Relaxed structures: Pnma Sb2S3(100) on P4/nmm SnO(001)

1 cell of Sb2S3(100) on 3 of SnO(001), with [010] along [100]; the film is strained by +1.5% and −1.1% in the plane and +0.4% along its normal. The learned potential PET-MAD placed the film on the substrate, for up to three pairs of terminations. DFT then relaxed up to 6 Å on each side of the interface, with the rest of the substrate held and the rest of the film rigid, and the same atoms of each slab alone.

The interface (30 O, 24 S, 16 Sb and 30 Sn atoms), relaxed in r2SCAN+rVV10:
100
Lattice="3.7972 0 0 0 11.3917 0 0 0 60.48" pbc="T T F"
Sn 3.792 1.901 7.028
Sn 3.792 5.698 7.028
Sn 3.792 9.496 7.028
O 3.792 0.003 8.19
O 1.893 1.902 8.19
O 3.792 3.801 8.19
O 1.893 5.699 8.19
O 3.792 7.598 8.19
O 1.893 9.496 8.19
Sn 1.894 0.003 9.342
Sn 1.894 3.8 9.342
Sn 1.894 7.598 9.342
Sn 0 1.899 11.934
Sn 0 5.696 11.934
Sn 0 9.493 11.934
O 0 0 13.085
O 1.899 1.899 13.085
O 0 3.797 13.085
O 1.899 5.696 13.085
O 0 7.594 13.085
O 1.899 9.493 13.085
Sn 1.899 0 14.237
Sn 1.899 3.797 14.237
Sn 1.899 7.594 14.237
Sn 0 1.899 16.704
Sn 0 5.696 16.704
Sn 0 9.493 16.704
O 0 0 17.856
O 1.899 1.899 17.856
O 0 3.797 17.856
O 1.899 5.696 17.856
O 0 7.594 17.856
O 1.899 9.493 17.856
Sn 1.899 0 19.008
Sn 1.899 3.797 19.008
Sn 1.899 7.594 19.008
Sn 0 1.899 21.475
Sn 0 5.696 21.475
Sn 0 9.493 21.475
O 0 0 22.627
O 1.899 1.899 22.627
O 0 3.797 22.627
O 1.899 5.696 22.627
O 0 7.594 22.627
O 1.899 9.493 22.627
Sn 1.899 0 23.779
Sn 1.899 3.797 23.779
Sn 1.899 7.594 23.779
Sn 0 1.881 26.329
Sn 0.001 5.704 26.336
Sn 0.001 9.476 26.343
O 1.899 1.914 27.486
O 0.001 3.797 27.495
O 1.899 5.686 27.491
O 0.001 7.575 27.513
O 1.9 9.459 27.495
O 0.002 11.385 27.466
Sn 1.9 3.789 28.611
Sn 1.9 7.588 28.665
Sn 1.9 11.381 28.658
S 3.796 1.675 31.522
Sb 1.898 3.376 32.261
S 1.899 10.126 32.327
S 3.796 5.213 33.371
Sb 0 11.338 33.454
Sb 1.898 7.482 34.266
S 1.898 2.426 34.533
S 3.796 8.838 35.296
Sb 0.001 4.185 35.611
S 1.899 6.001 36.277
S 0.001 0.276 37.288
Sb 1.902 9.91 37.95
S 1.894 3.105 38.197
S 0.001 8.131 39.066
Sb 3.793 1.816 39.288
Sb 1.898 5.813 39.993
S 1.894 10.896 40.205
S 0 4.542 41.092
Sb 3.797 9.105 41.329
S 1.896 7.356 41.994
S 3.792 1.664 43.036
Sb 1.891 3.423 43.704
S 1.898 10.239 43.941
S 3.79 5.209 44.813
Sb 3.796 0.128 45.038
Sb 1.894 7.523 45.731
S 1.897 2.433 45.959
S 3.792 8.798 46.823
Sb 3.793 4.221 47.066
S 1.896 5.981 47.728
S 3.795 0.36 48.717
Sb 1.896 9.955 49.395
S 1.894 3.173 49.735
S 0.001 8.219 50.478
Sb 3.793 1.796 50.755
Sb 1.896 5.644 51.523
S 1.895 10.979 51.629
S 3.794 4.518 52.712
Sb 3.793 9.091 52.754
S 1.895 7.411 53.429

The strained slab of Pnma Sb2S3(100) alone (24 S and 16 Sb atoms), relaxed in r2SCAN+rVV10:
40
Lattice="3.7972 0 0 0 11.3917 0 0 0 35.84" pbc="T T F"
S 3.793 1.675 6.988
Sb 1.894 3.367 7.676
S 1.895 10.172 7.729
S 3.793 5.229 8.794
Sb 3.794 11.337 8.89
Sb 1.894 7.5 9.677
S 1.896 2.482 9.943
S 3.793 8.847 10.709
Sb 3.794 4.23 11.038
S 1.896 6.037 11.7
S 3.794 0.266 12.699
Sb 1.898 9.899 13.361
S 1.891 3.094 13.608
S 3.795 8.12 14.477
Sb 3.79 1.806 14.699
Sb 1.894 5.802 15.404
S 1.891 10.886 15.616
S 3.794 4.532 16.503
Sb 3.793 9.095 16.74
S 1.892 7.346 17.405
S 3.788 1.653 18.448
Sb 1.888 3.413 19.115
S 1.894 10.229 19.352
S 3.786 5.199 20.224
Sb 3.792 0.117 20.449
Sb 1.89 7.512 21.142
S 1.893 2.423 21.37
S 3.788 8.788 22.234
Sb 3.789 4.21 22.477
S 1.892 5.971 23.14
S 3.791 0.349 24.128
Sb 1.893 9.944 24.806
S 1.89 3.163 25.146
S 3.795 8.208 25.89
Sb 3.789 1.785 26.166
Sb 1.892 5.634 26.934
S 1.891 10.968 27.041
S 3.79 4.508 28.124
Sb 3.79 9.081 28.166
S 1.891 7.401 28.84
